Relaxed crystal structures

Li2PdGe2 (I41/amd), relaxed in r2SCAN:
{"group": "I4_1/amd", "origin": 2, "cell": {"a": 4.183, "c": 18.091}, "sites": [["Li", "8e", 0, 0.25, 0.0453], ["Pd", "4a", 0, 0.75, 0.125], ["Ge", "8e", 0, 0.25, 0.202]]}

LiCoGe (P-3m1), relaxed in r2SCAN:
{"group": "P-3m1", "cell": {"a": 4.098, "c": 4.943}, "sites": [["Li", "1a", 0, 0, 0], ["Li", "1b", 0, 0, 0.5], ["Co", "2d", "1/3", "2/3", 0.1974], ["Ge", "2d", "1/3", "2/3", 0.7135]]}

Li3Ni5Ge2 (R-3m), relaxed in r2SCAN:
{"group": "R-3m", "cell": {"a": 3.971, "c": 24.254}, "sites": [["Li", "3a", 0, 0, 0], ["Li", "6c", 0, 0, 0.1995], ["Ni", "6c", 0, 0, 0.0982], ["Ni", "6c", 0, 0, 0.3011], ["Ni", "3b", 0, 0, 0.5], ["Ge", "6c", 0, 0, 0.4015]]}

LiRuGe (P-3m1), relaxed in r2SCAN:
{"group": "P-3m1", "cell": {"a": 4.234, "c": 5.146}, "sites": [["Li", "1a", 0, 0, 0], ["Li", "1b", 0, 0, 0.5], ["Ru", "2d", "1/3", "2/3", 0.1982], ["Ge", "2d", "1/3", "2/3", 0.7145]]}

LiFeGe (Cmcm), no spin, relaxed in r2SCAN:
{"group": "Cmcm", "cell": {"a": 4.021, "b": 7.639, "c": 4.681}, "sites": [["Li", "4a", 0, 0, 0], ["Fe", "4c", 0, 0.2876, 0.25], ["Ge", "4c", 0, 0.6263, 0.25]]}

LiRuGe (Pnma), relaxed in r2SCAN:
{"group": "Pnma", "cell": {"a": 7.151, "b": 2.988, "c": 8.032}, "sites": [["Li", "4c", 0.0412, 0.25, 0.6496], ["Ru", "4c", 0.1231, 0.25, 0.0989], ["Ge", "4c", 0.7788, 0.25, 0.1277]]}

LiRuGe (P4/nmm), relaxed in r2SCAN:
{"group": "P4/nmm", "origin": 2, "cell": {"a": 3.889, "c": 6.55}, "sites": [["Li", "2c", 0.25, 0.25, 0.6581], ["Ru", "2a", 0.75, 0.25, 0], ["Ge", "2c", 0.25, 0.25, 0.2386]]}
